Relaxed structures: Fm-3m NaCl(100) on Ibam SiS2(010)

2 cells of NaCl(100) on 1 of SiS2(010), with [010] along [001]; the film is strained by +0.5% and −0.5% in the plane and +0.2% along its normal. The learned potential PET-MAD placed the film on the substrate, for up to three pairs of terminations. DFT then relaxed up to 6 Å on each side of the interface, with the rest of the substrate held and the rest of the film rigid, and the same atoms of each slab alone.

The interface (14 Cl, 14 Na, 16 S and 8 Si atoms), relaxed in r2SCAN+rVV10:
52
Lattice="5.5245 0 0 0 5.5796 0 0 0 50.4" pbc="T T F"
S 2.76 1.646 7.072
S 5.522 3.941 7.076
Si 1.379 2.792 8.226
Si 4.141 2.793 8.226
S 5.522 1.631 9.362
S 2.759 3.947 9.368
S 2.762 1.167 11.936
S 0 4.412 11.936
Si 1.381 0 13.064
Si 4.143 0 13.064
S 0 1.167 14.193
S 2.762 4.412 14.193
S 2.762 1.623 16.683
S 0 3.957 16.683
Si 1.381 2.79 17.811
Si 4.143 2.79 17.811
S 0 1.623 18.939
S 2.762 3.957 18.939
S 2.745 1.169 21.467
S 5.508 4.418 21.47
Si 1.364 0.004 22.598
Si 4.127 0.005 22.598
S 5.508 1.208 23.691
S 2.746 4.383 23.693
Cl 2.727 1.438 26.539
Cl 5.49 4.178 26.541
Na 5.489 1.392 26.665
Na 2.727 4.226 26.666
Na 2.724 1.424 29.355
Cl 5.486 1.41 29.391
Cl 2.724 4.213 29.391
Na 5.487 4.199 29.355
Cl 2.723 1.417 32.163
Na 5.485 1.417 32.163
Na 2.723 4.207 32.163
Cl 5.485 4.207 32.163
Na 2.723 1.417 34.945
Cl 5.485 1.417 34.945
Cl 2.723 4.207 34.945
Na 5.485 4.207 34.945
Cl 2.723 1.417 37.727
Na 5.485 1.417 37.727
Na 2.723 4.207 37.727
Cl 5.485 4.207 37.727
Na 2.735 1.424 40.527
Cl 5.489 1.418 40.496
Cl 2.727 4.207 40.496
Na 5.497 4.214 40.527
Na 5.49 1.42 43.236
Na 2.728 4.209 43.236
Cl 2.727 1.417 43.342
Cl 5.49 4.207 43.342

The strained slab of Fm-3m NaCl(100) alone (14 Cl and 14 Na atoms), relaxed in r2SCAN+rVV10:
28
Lattice="5.5245 0 0 0 5.5796 0 0 0 30.24" pbc="T T F"
Cl 2.723 1.426 6.73
Cl 5.483 4.218 6.724
Na 5.486 1.426 6.834
Na 2.721 4.221 6.834
Na 2.721 1.426 9.533
Na 5.486 4.212 9.53
Cl 5.482 1.424 9.567
Cl 2.723 4.212 9.565
Cl 2.719 1.421 12.336
Na 5.481 1.421 12.336
Na 2.719 4.21 12.336
Cl 5.481 4.21 12.336
Na 2.719 1.421 15.119
Cl 5.481 1.421 15.119
Cl 2.719 4.21 15.119
Na 5.481 4.21 15.119
Cl 2.719 1.421 17.901
Na 5.481 1.421 17.901
Na 2.719 4.21 17.901
Cl 5.481 4.21 17.901
Na 2.731 1.427 20.701
Cl 5.486 1.421 20.67
Cl 2.723 4.211 20.67
Na 5.494 4.217 20.701
Na 5.486 1.423 23.41
Na 2.724 4.213 23.41
Cl 2.724 1.421 23.516
Cl 5.486 4.211 23.516
